Relaxed structures from a DFT study of Si on Ga's site at the threading mixed (a+c) dislocation in GaN (P63mc)

They can include metastable forms and reference structures, such as a clean host or a free molecule. Learned potentials proposed many of the starting structures, and made any amorphous part.

The defect in the dipole's cell (Ga335N336Si, net moment 1 μB), relaxed in r2SCAN:
672
Lattice="19.2073 -19.3712 2.4399 18.9034 19.3712 -3.2153 0 0 10.3674" pbc="T T T"
N 16.946 12 -1.863
N 21.708 9.216 -1.773
N 20.164 11.988 -1.754
N 23.333 11.997 -1.792
N 15.465 14.85 -1.806
N 18.718 14.772 -1.653
N 21.914 14.765 -1.633
Ga 28.043 7.451 -1.513
Ga 13.675 10.166 -1.548
Ga 26.449 10.165 -1.374
N 20.618 17.537 -1.425
N 17.438 17.574 -1.429
Ga 16.89 10.123 -1.272
Ga 15.33 12.953 -1.312
Ga 24.917 7.424 -1.201
Ga 23.299 10.16 -1.179
Ga 24.935 12.917 -1.185
Ga 26.63 4.713 -1.128
Ga 18.549 7.353 -1.137
Ga 21.761 7.389 -1.082
Ga 20.113 10.135 -1.146
Ga 18.568 12.901 -1.124
Ga 21.77 12.908 -1.087
Ga 17.144 15.698 -0.993
Ga 20.343 4.614 -0.907
Ga 23.52 4.646 -0.934
Ga 20.352 15.672 -0.933
Ga 28.588 2.087 -0.785
Ga 25.472 1.908 -0.69
Ga 19.072 18.451 -0.704
Ga 35.337 0.973 -0.603
Ga 32.215 1.257 -0.611
Ga 19.151 1.823 -0.616
Ga 22.314 1.865 -0.625
Ga 30.318 -0.517 -0.524
N 32.545 4.776 -0.409
Ga 21.071 -0.927 -0.287
Ga 24.235 -0.892 -0.314
Ga 27.375 -0.815 -0.334
N 7.074 4.639 -0.276
Ga 12.852 0.54 -0.121
Ga 34.152 3.792 -0.124
N 10.349 4.574 -0.108
N 8.858 7.394 -0.058
Ga 26.217 -3.637 0.035
Ga 9.88 0.842 0.034
Ga 6.727 0.912 0.043
N 31.305 -4.4 0.115
Ga 3.561 0.918 0.056
N 10.521 10.205 0.105
N 12.117 7.324 0.224
Ga 16.795 -3.796 0.32
Ga 29.493 -3.573 0.251
Ga 5.437 3.694 0.267
Ga 8.65 3.663 0.335
N 29.553 4.796 0.266
Ga 28.018 -6.388 0.37
N 13.713 4.41 0.406
N 27.977 7.474 0.427
N 13.719 10.183 0.425
Ga 7.206 6.467 0.459
Ga 11.925 3.575 0.561
Ga 10.426 6.412 0.644
N 15.328 7.285 0.595
N 26.403 10.187 0.571
Ga 31.27 -6.292 0.729
N 12.2 -4.765 0.723
Ga 31.19 4.08 0.725
N 24.894 7.419 0.745
N 16.912 10.13 0.695
N 15.366 12.982 0.657
Ga 15.396 -6.581 0.831
N 26.601 4.688 0.816
N 18.566 7.335 0.827
N 20.113 10.138 0.812
N 23.276 10.169 0.772
N 18.566 12.92 0.836
N 24.89 12.949 0.764
N 10.638 -7.43 0.88
N 17.135 4.506 0.934
Ga 29.604 6.608 0.876
N 21.762 7.377 0.872
Ga 12.08 9.205 0.871
N 21.745 12.93 0.867
N 33.458 -1.645 0.959
N 23.531 4.622 1.018
Ga 13.672 6.289 1.021
N 17.123 15.729 0.968
N 20.315 15.705 1.024
N 20.37 4.583 1.054
Ga 28.016 9.277 1.057
Ga 13.689 12.06 1.076
N 7.546 -7.384 1.234
Ga 13.844 -4.059 1.184
Ga 33.112 -3.525 1.241
N 28.645 2.002 1.155
Ga 15.274 9.177 1.193
Ga 12.272 -6.578 1.33
N 9.221 -4.661 1.265
N 32.224 1.339 1.311
N 19.179 1.78 1.344
N 22.345 1.833 1.334
N 25.506 1.871 1.27
Ga 26.505 6.533 1.313
Ga 24.878 9.251 1.34
N 19.029 18.492 1.251
N 30.31 -0.562 1.395
N 35.336 1.028 1.355
N 16.019 1.635 1.361
Ga 28.2 3.834 1.413
Ga 16.953 6.402 1.409
Ga 18.507 9.204 1.407
Ga 16.924 11.991 1.354
Ga 23.336 11.994 1.441
Ga 15.431 14.819 1.405
Ga 10.689 -9.234 1.494
N 6.153 -4.605 1.496
Ga 23.375 6.48 1.522
Ga 21.715 9.228 1.457
Ga 20.152 11.98 1.471
N 11.201 -1.981 1.565
N 24.259 -0.928 1.643
N 27.388 -0.856 1.616
Ga 15.619 3.507 1.599
Ga 20.192 6.453 1.553
Ga 18.693 14.747 1.568
Ga 21.895 14.748 1.596
N 8.053 -1.847 1.685
N 14.769 -1.362 1.71
N 17.914 -1.057 1.73
N 21.095 -0.966 1.671
Ga 25.145 3.732 1.686
Ga 9.159 -6.5 1.777
Ga 10.827 -3.819 1.848
N 4.888 -1.831 1.762
Ga 35.119 -0.86 1.751
N 12.836 0.57 1.809
Ga 18.82 3.653 1.752
Ga 22.006 3.698 1.775
N 34.133 3.869 1.81
Ga 17.417 17.534 1.791
Ga 20.591 17.513 1.801
Ga 32.117 -0.579 1.889
N 19.88 -3.749 2.027
N 23.04 -3.713 1.953
N 26.25 -3.676 1.997
N 3.585 0.942 2.011
N 6.751 0.94 1.997
N 9.895 0.883 1.986
Ga 27.159 1.031 2
Ga 30.335 1.423 2.001
N 23.062 -14.726 2.128
Ga 7.761 -3.706 2.134
Ga 17.68 0.83 2.112
Ga 20.818 0.91 2.086
Ga 23.981 0.949 2.054
N 19.892 -14.721 2.194
N 21.624 -6.487 2.194
N 24.818 -6.461 2.179
N 29.519 -3.574 2.195
Ga 33.82 2.023 2.153
N 5.463 3.719 2.225
N 21.624 -11.981 2.273
N 24.823 -11.971 2.257
N 23.267 -9.226 2.266
N 26.484 -9.202 2.327
N 28.056 -6.404 2.334
N 16.774 -3.879 2.258
Ga 4.623 -3.691 2.255
Ga 29.055 -1.677 2.348
Ga 14.657 0.578 2.256
N 8.681 3.698 2.298
N 16.77 -14.658 2.377
N 18.467 -11.968 2.428
N 20.09 -9.246 2.36
N 18.474 -6.535 2.374
Ga 19.566 -1.883 2.446
Ga 22.73 -1.84 2.393
Ga 25.895 -1.793 2.389
Ga 12.883 -1.402 2.41
Ga 9.703 -1.002 2.387
N 7.228 6.486 2.419
Ga 19.601 -18.452 2.533
Ga 16.399 -2.032 2.537
Ga 3.338 -0.924 2.493
Ga 6.514 -0.93 2.453
N 11.958 3.596 2.519
N 31.077 3.773 2.542
N 16.934 -9.251 2.616
N 10.462 6.43 2.611
Ga 21.467 -15.684 2.728
N 15.329 -11.931 2.74
N 31.337 -6.289 2.709
Ga 21.497 -4.622 2.696
Ga 24.675 -4.585 2.676
Ga 11.563 1.699 2.718
Ga 2.035 1.846 2.739
Ga 5.206 1.849 2.715
Ga 8.381 1.817 2.728
Ga 18.326 -15.673 2.84
Ga 23.237 -7.372 2.85
N 15.338 -6.554 2.77
Ga 27.933 -4.501 2.809
N 29.543 6.55 2.811
N 12.116 9.198 2.843
Ga 20.055 -12.918 2.942
Ga 23.216 -12.909 2.856
Ga 21.693 -10.154 2.94
Ga 24.87 -10.128 2.917
Ga 26.441 -7.331 2.908
Ga 18.392 -4.68 2.862
Ga 7.094 4.612 2.946
Ga 32.68 4.726 2.863
Ga 28.082 -10.116 3.042
N 13.782 -9.233 3.005
Ga 20.088 -7.409 2.953
N 13.725 -3.775 3.002
N 13.735 6.299 2.999
N 27.967 9.248 2.998
N 13.714 12.071 3.049
Ga 18.547 -10.161 3.116
Ga 29.676 -7.274 3.145
Ga 10.357 4.53 3.104
Ga 16.929 -12.883 3.171
N 12.193 -11.886 3.187
Ga 16.966 -7.435 3.234
N 33.101 -3.505 3.203
Ga 8.847 7.377 3.159
N 15.305 9.176 3.165
N 12.21 -6.522 3.27
Ga 15.317 -4.715 3.329
N 28.101 3.734 3.349
N 26.451 6.488 3.258
N 24.849 9.234 3.287
Ga 10.487 10.192 3.316
N 16.94 12.012 3.321
Ga 15.408 -10.138 3.44
N 10.631 -9.2 3.435
Ga 31.351 -4.417 3.355
N 16.98 6.382 3.375
Ga 12.079 7.298 3.434
N 18.519 9.203 3.369
N 21.707 9.218 3.411
N 20.161 11.99 3.43
N 23.332 11.998 3.392
N 15.441 14.89 3.38
N 15.545 3.522 3.533
Ga 29.692 4.76 3.51
N 20.181 6.43 3.51
N 23.34 6.448 3.473
N 18.71 14.777 3.532
Ga 13.82 -12.8 3.568
N 25.076 3.677 3.633
Ga 13.759 4.42 3.645
Ga 13.676 10.168 3.636
N 21.912 14.766 3.551
Ga 13.837 -7.439 3.666
N 9.099 -6.458 3.72
N 35.088 -0.821 3.718
N 18.774 3.623 3.71
N 21.954 3.656 3.729
Ga 28.045 7.454 3.677
N 10.732 -3.735 3.784
N 32.102 -0.514 3.806
Ga 15.296 7.293 3.806
Ga 26.449 10.166 3.811
N 20.612 17.537 3.759
N 17.417 17.578 3.753
Ga 12.261 -10.101 3.863
N 30.226 1.259 3.921
Ga 16.887 10.129 3.911
Ga 15.322 12.972 3.868
Ga 12.347 -4.723 3.968
N 20.763 0.861 4.04
N 23.916 0.895 4.011
N 27.088 0.972 3.962
Ga 18.548 7.356 4.047
Ga 24.917 7.426 3.983
Ga 20.112 10.137 4.038
Ga 23.298 10.161 4.005
Ga 24.934 12.918 3.999
Ga 10.704 -7.411 4.124
N 7.695 -3.657 4.08
N 17.63 0.791 4.061
N 33.805 2.1 4.109
Ga 17.09 4.558 4.147
Ga 26.627 4.716 4.058
Ga 21.76 7.39 4.102
Ga 18.565 12.905 4.06
Ga 21.769 12.909 4.097
N 4.572 -3.652 4.207
N 14.621 0.552 4.189
Ga 17.135 15.705 4.193
N 22.68 -1.891 4.348
N 25.848 -1.849 4.346
N 28.972 -1.779 4.297
Ga 33.436 -1.682 4.26
N 12.828 -1.326 4.347
N 9.644 -0.951 4.347
Ga 20.342 4.615 4.277
Ga 23.519 4.648 4.251
Ga 20.349 15.673 4.251
N 19.516 -1.935 4.401
N 3.287 -0.884 4.447
N 6.456 -0.884 4.409
Ga 28.602 2.076 4.401
N 19.617 -18.421 4.489
Ga 7.572 -7.383 4.474
Ga 9.25 -4.687 4.508
N 16.397 -2.108 4.488
Ga 25.469 1.911 4.501
Ga 19.066 18.452 4.479
N 21.45 -4.661 4.648
N 24.649 -4.62 4.636
Ga 35.31 0.985 4.561
Ga 32.09 1.396 4.62
Ga 15.994 1.712 4.582
Ga 19.151 1.824 4.568
Ga 22.313 1.866 4.561
N 21.486 -15.662 4.682
Ga 6.147 -4.621 4.731
Ga 30.359 -0.583 4.676
N 11.5 1.781 4.676
N 1.986 1.886 4.692
N 5.161 1.889 4.67
N 8.341 1.864 4.685
N 18.334 -15.642 4.788
N 23.227 -12.893 4.811
N 23.219 -7.387 4.804
N 18.319 -4.734 4.806
N 27.928 -4.555 4.779
Ga 11.149 -2.069 4.798
Ga 27.383 -0.813 4.849
N 32.619 4.879 4.773
N 20.049 -12.901 4.891
N 21.68 -10.151 4.891
N 24.877 -10.125 4.874
N 20.046 -7.426 4.9
N 26.445 -7.348 4.871
Ga 8.022 -1.882 4.911
Ga 14.741 -1.279 4.947
Ga 21.072 -0.926 4.898
Ga 24.236 -0.89 4.872
N 7.074 4.638 4.908
N 28.107 -10.115 5.008
Ga 4.859 -1.854 4.99
Ga 17.894 -0.994 4.951
N 16.904 -12.856 5.112
N 18.515 -10.157 5.061
N 29.714 -7.291 5.119
Ga 12.852 0.539 5.063
Ga 34.157 3.812 5.052
N 10.349 4.573 5.075
N 8.857 7.391 5.126
N 16.902 -7.46 5.176
Ga 23.018 -3.678 5.18
Ga 26.223 -3.637 5.216
Ga 9.88 0.841 5.218
Ga 3.559 0.918 5.239
Ga 6.726 0.911 5.226
Ga 18.081 -17.504 5.252
N 15.204 -4.803 5.266
N 31.318 -4.388 5.31
Ga 19.868 -3.708 5.259
N 10.52 10.199 5.288
Ga 19.945 -14.755 5.428
Ga 23.098 -14.753 5.356
N 15.358 -10.144 5.38
Ga 21.625 -6.461 5.426
Ga 24.801 -6.434 5.406
Ga 29.5 -3.561 5.445
N 29.576 4.821 5.443
N 12.117 7.322 5.408
N 13.761 -12.814 5.502
Ga 21.655 -11.991 5.505
Ga 24.833 -11.981 5.482
Ga 23.273 -9.216 5.495
Ga 26.47 -9.197 5.548
Ga 16.797 -3.794 5.503
Ga 5.438 3.694 5.451
Ga 8.65 3.662 5.519
Ga 16.849 -14.702 5.623
Ga 20.117 -9.236 5.597
N 13.764 -7.468 5.606
Ga 18.498 -6.504 5.615
Ga 28.02 -6.386 5.552
N 13.713 4.409 5.589
Ga 7.205 6.465 5.642
N 27.989 7.476 5.617
N 13.719 10.179 5.609
Ga 18.52 -11.983 5.669
Ga 11.925 3.575 5.744
Ga 31.212 3.917 5.68
N 12.2 -10.123 5.801
Ga 10.426 6.41 5.828
N 15.329 7.284 5.779
N 26.404 10.188 5.755
N 15.367 12.973 5.835
Ga 16.985 -9.257 5.857
Ga 31.271 -6.292 5.915
N 12.201 -4.764 5.907
N 24.898 7.418 5.929
N 16.913 10.127 5.877
N 24.89 12.949 5.947
Ga 15.397 -11.956 5.984
Ga 15.398 -6.58 6.015
N 26.609 4.687 5.999
N 18.568 7.333 6.011
N 20.114 10.137 5.995
N 23.278 10.168 5.955
N 18.567 12.919 6.019
N 10.639 -7.428 6.063
N 17.137 4.506 6.118
Ga 29.626 6.601 6.057
N 21.765 7.375 6.056
Ga 12.079 9.202 6.054
N 21.745 12.93 6.05
Ga 13.842 -9.259 6.249
N 20.374 4.582 6.237
N 23.539 4.619 6.203
Ga 13.672 6.287 6.204
Ga 28.019 9.278 6.239
N 17.121 15.727 6.154
N 20.315 15.704 6.207
N 33.357 -1.54 6.29
Ga 13.688 12.055 6.258
Ga 12.272 -11.921 6.433
N 7.546 -7.383 6.417
N 9.221 -4.66 6.449
Ga 13.844 -4.059 6.366
Ga 33.066 -3.5 6.432
N 28.721 2 6.361
Ga 15.274 9.175 6.376
N 19.032 18.492 6.433
Ga 12.272 -6.577 6.514
N 35.368 1.031 6.517
N 16.021 1.634 6.544
N 19.183 1.78 6.528
N 22.355 1.831 6.519
N 25.534 1.866 6.46
Ga 26.514 6.534 6.494
Ga 24.88 9.25 6.524
Ga 16.926 11.985 6.537
N 30.497 -0.888 6.557
N 32.258 1.133 6.622
Ga 28.228 3.849 6.565
Ga 16.955 6.402 6.593
Ga 18.508 9.203 6.591
Ga 21.716 9.227 6.64
Ga 23.336 11.994 6.625
Ga 15.434 14.798 6.587
Ga 10.688 -9.232 6.677
N 6.152 -4.604 6.679
N 11.202 -1.981 6.749
Ga 20.194 6.452 6.736
Ga 23.379 6.478 6.705
Ga 20.152 11.979 6.655
N 24.276 -0.928 6.827
N 27.443 -0.868 6.803
Ga 15.621 3.506 6.783
Ga 18.693 14.746 6.752
Ga 21.896 14.747 6.779
N 4.886 -1.831 6.946
N 8.053 -1.847 6.868
N 14.771 -1.361 6.894
N 17.917 -1.056 6.913
N 21.102 -0.966 6.855
Ga 35.121 -0.834 6.949
Ga 18.823 3.653 6.936
Ga 25.158 3.728 6.87
Ga 9.159 -6.499 6.96
Ga 10.826 -3.819 7.031
N 12.836 0.57 6.993
Ga 22.012 3.697 6.959
N 34.115 3.834 6.99
Ga 17.422 17.533 6.978
Ga 20.594 17.512 6.985
N 23.042 -3.712 7.136
Si 32.044 -0.549 7.085
N 18.029 -17.457 7.204
N 19.882 -3.747 7.21
N 26.254 -3.68 7.178
N 3.587 0.942 7.194
N 6.752 0.94 7.181
N 9.895 0.883 7.169
Ga 23.999 0.949 7.237
Ga 27.217 1.028 7.176
N 23.063 -14.727 7.311
Ga 7.76 -3.706 7.317
Ga 17.682 0.83 7.295
Ga 20.825 0.911 7.27
Ga 30.495 1.864 7.308
Ga 33.874 1.981 7.324
N 19.896 -14.721 7.378
N 24.822 -11.974 7.44
N 23.267 -9.226 7.449
N 21.625 -6.485 7.378
N 24.817 -6.461 7.363
N 16.776 -3.877 7.44
Ga 4.622 -3.691 7.439
N 29.515 -3.639 7.402
Ga 14.658 0.578 7.439
N 5.462 3.719 7.409
N 21.626 -11.98 7.456
N 20.093 -9.243 7.544
N 26.481 -9.208 7.51
N 28.049 -6.425 7.517
Ga 29.094 -1.729 7.538
N 8.681 3.698 7.482
N 16.789 -14.649 7.565
N 18.473 -11.962 7.613
N 18.477 -6.53 7.557
Ga 19.57 -1.881 7.63
Ga 22.74 -1.838 7.575
Ga 25.921 -1.791 7.567
Ga 12.884 -1.403 7.594
Ga 9.703 -1.002 7.571
Ga 6.514 -0.93 7.637
N 31.038 3.755 7.639
N 7.228 6.486 7.602
Ga 19.594 -18.451 7.715
Ga 16.401 -2.03 7.72
Ga 3.336 -0.924 7.676
N 11.958 3.596 7.703
N 16.941 -9.24 7.799
N 10.461 6.429 7.795
Ga 21.469 -15.685 7.912
N 15.343 -11.903 7.925
N 31.335 -6.305 7.891
Ga 21.499 -4.62 7.879
Ga 24.676 -4.583 7.858
Ga 11.563 1.699 7.901
Ga 2.039 1.846 7.922
Ga 5.207 1.849 7.899
Ga 8.382 1.817 7.912
Ga 18.331 -15.674 8.024
Ga 23.216 -12.91 8.04
Ga 23.237 -7.372 8.033
N 15.34 -6.548 7.953
Ga 18.393 -4.677 8.045
Ga 27.919 -4.53 7.997
Ga 32.64 4.674 8.002
N 29.546 6.537 8.001
N 12.115 9.196 8.027
Ga 20.056 -12.918 8.125
Ga 21.693 -10.153 8.124
Ga 24.869 -10.132 8.101
Ga 20.089 -7.407 8.137
Ga 26.435 -7.341 8.093
Ga 7.094 4.612 8.13
Ga 28.08 -10.119 8.226
N 13.786 -9.223 8.189
N 13.725 -3.771 8.184
N 13.735 6.298 8.183
N 27.968 9.246 8.181
N 13.713 12.067 8.233
Ga 18.549 -10.157 8.3
Ga 29.674 -7.284 8.329
Ga 10.357 4.53 8.288
Ga 8.847 7.376 8.342
N 15.305 9.173 8.349
Ga 16.93 -12.875 8.352
N 12.201 -11.866 8.372
Ga 16.97 -7.428 8.418
N 33.099 -3.539 8.383
N 26.45 6.484 8.439
N 12.21 -6.517 8.454
Ga 15.318 -4.71 8.512
Ga 31.323 -4.432 8.528
N 28.105 3.734 8.519
N 24.85 9.233 8.471
Ga 10.486 10.191 8.5
Ga 15.415 -10.123 8.624
N 10.63 -9.192 8.618
N 16.98 6.381 8.559
Ga 12.078 7.297 8.617
N 18.521 9.199 8.553
N 15.545 3.521 8.717
Ga 29.697 4.753 8.691
N 20.182 6.428 8.694
N 23.341 6.447 8.656
Ga 13.828 -12.767 8.769
Ga 13.838 -7.432 8.85
N 25.079 3.675 8.817
Ga 13.759 4.419 8.829
N 9.098 -6.455 8.904
N 35.104 -0.812 8.894
N 32.087 -0.581 8.855
N 18.775 3.622 8.893
N 21.955 3.654 8.913
Ga 12.261 -10.088 9.044
N 10.731 -3.733 8.968
Ga 15.296 7.292 8.989
N 27.1 0.964 9.133
Ga 12.347 -4.72 9.152
N 17.63 0.79 9.245
N 20.764 0.86 9.223
N 23.919 0.892 9.193
N 30.308 1.358 9.161
Ga 10.703 -7.406 9.308
N 7.694 -3.656 9.263
N 33.843 2.083 9.266
Ga 17.09 4.557 9.331
N 4.572 -3.652 9.391
Ga 33.457 -1.744 9.365
N 14.621 0.552 9.373
N 22.679 -1.892 9.53
N 25.849 -1.852 9.523
N 28.988 -1.772 9.483
N 12.828 -1.325 9.53
N 9.643 -0.95 9.531
N 19.515 -1.936 9.585
N 3.288 -0.883 9.631
N 6.456 -0.884 9.593
N 19.624 -18.422 9.671
Ga 7.572 -7.383 9.658
Ga 9.25 -4.685 9.692
N 16.396 -2.109 9.672
N 21.448 -4.662 9.832
N 24.647 -4.62 9.819
Ga 15.994 1.712 9.766
N 21.484 -15.661 9.866
Ga 6.147 -4.621 9.914
N 11.5 1.782 9.86
N 1.989 1.887 9.876
N 5.162 1.889 9.854
N 8.341 1.865 9.869
N 18.331 -15.642 9.975
N 23.225 -12.893 9.995
N 23.218 -7.388 9.988
N 18.317 -4.736 9.991
N 27.917 -4.557 9.966
Ga 11.149 -2.067 9.982
N 20.047 -12.902 10.075
N 21.678 -10.151 10.075
N 24.875 -10.126 10.058
N 20.044 -7.429 10.084
N 26.443 -7.349 10.056
Ga 8.022 -1.881 10.095
Ga 14.74 -1.28 10.131
Ga 17.893 -0.995 10.135
N 18.511 -10.163 10.245
N 28.105 -10.116 10.192
Ga 4.86 -1.853 10.174
N 16.895 -12.869 10.296
N 29.711 -7.294 10.303
Ga 18.096 -17.503 10.435
N 16.899 -7.465 10.361
N 15.202 -4.805 10.45
Ga 19.867 -3.709 10.443
Ga 23.016 -3.679 10.364
Ga 23.098 -14.753 10.54
Ga 19.942 -14.755 10.612
N 15.352 -10.157 10.567
Ga 21.623 -6.462 10.61
Ga 24.8 -6.434 10.589
N 13.75 -12.847 10.709
Ga 21.653 -11.992 10.689
Ga 24.832 -11.981 10.666
Ga 23.271 -9.217 10.679
Ga 26.469 -9.198 10.733
Ga 16.834 -14.716 10.802
Ga 20.114 -9.239 10.781
N 13.763 -7.471 10.79
Ga 18.495 -6.507 10.799
Ga 18.514 -11.99 10.851
N 12.199 -10.127 10.985
Ga 16.979 -9.264 11.042
Ga 15.389 -11.973 11.168
Ga 13.84 -9.263 11.432
Ga 12.267 -11.924 11.617
N 18.038 -17.458 12.39
